Relaxed surfaces of HfInCuS4 (Imma)

Miller indices refer to the conventional cell with roughly a = 7.4 Å, b = 7.4 Å, c = 10.5 Å. A slab's termination, or an adsorbate's site, needn't be the most stable one. Unless it was free, the lattice is the bulk crystal's, which may come from another functional.

A (001) slab with CO added as an adsorbate (CCu4Hf4In4OS16), relaxed in r2SCAN+rVV10 with the first 15 atoms held:
30
Lattice="7.2907 0 0 0 7.3696 0 0 0 25.5923" pbc="T T F"
In 5.468 6.299 6.26
S 0.324 7.12 6.299
S 3.321 7.12 6.299
Cu 1.823 3.706 8.402
S 1.823 1.651 8.699
S 5.468 5.506 8.826
Hf 3.739 7.357 8.811
Hf 7.197 7.357 8.811
S 5.468 1.746 8.919
S 1.823 5.676 9.071
Cu 5.468 3.616 10.304
In 1.823 1.846 11.435
S 0.01 7.355 11.427
S 3.635 7.355 11.427
In 1.823 5.53 11.658
S 0.007 3.677 11.663
S 3.638 3.677 11.663
Cu 5.468 7.292 12.808
S 1.823 1.927 13.998
S 5.469 1.855 14.158
Hf 3.724 3.654 14.231
Hf 7.212 3.655 14.231
S 1.823 5.424 14.309
S 5.468 5.417 14.326
Cu 1.823 0.041 15.153
S 0.313 3.297 16.802
S 3.332 3.297 16.802
O 1.823 1.123 16.914
In 5.47 1.147 16.851
C 1.823 2.349 16.869

A (001) slab with CO added as an adsorbate (CCu4Hf4In4OS16), relaxed in HSE06+D4 with the first 15 atoms held:
30
Lattice="7.2907 0 0 0 7.3696 0 0 0 25.5923" pbc="T T F"
In 5.468 6.299 6.26
S 0.324 7.12 6.299
S 3.321 7.12 6.299
Cu 1.823 3.706 8.402
S 1.823 1.651 8.699
S 5.468 5.506 8.826
Hf 3.739 7.357 8.811
Hf 7.197 7.357 8.811
S 5.468 1.746 8.919
S 1.823 5.676 9.071
Cu 5.468 3.616 10.304
In 1.823 1.846 11.435
S 0.01 7.355 11.427
S 3.635 7.355 11.427
In 1.823 5.53 11.658
S 0.029 3.677 11.669
S 3.617 3.677 11.669
Cu 5.468 7.281 12.815
S 1.823 1.932 13.998
S 5.468 1.865 14.161
Hf 3.725 3.651 14.222
Hf 7.211 3.651 14.222
S 1.823 5.404 14.28
S 5.468 5.396 14.375
Cu 1.823 0.027 15.142
S 0.32 3.33 16.787
S 3.325 3.33 16.787
In 5.469 1.147 16.87
C 1.823 2.385 16.869
O 1.823 1.173 16.969
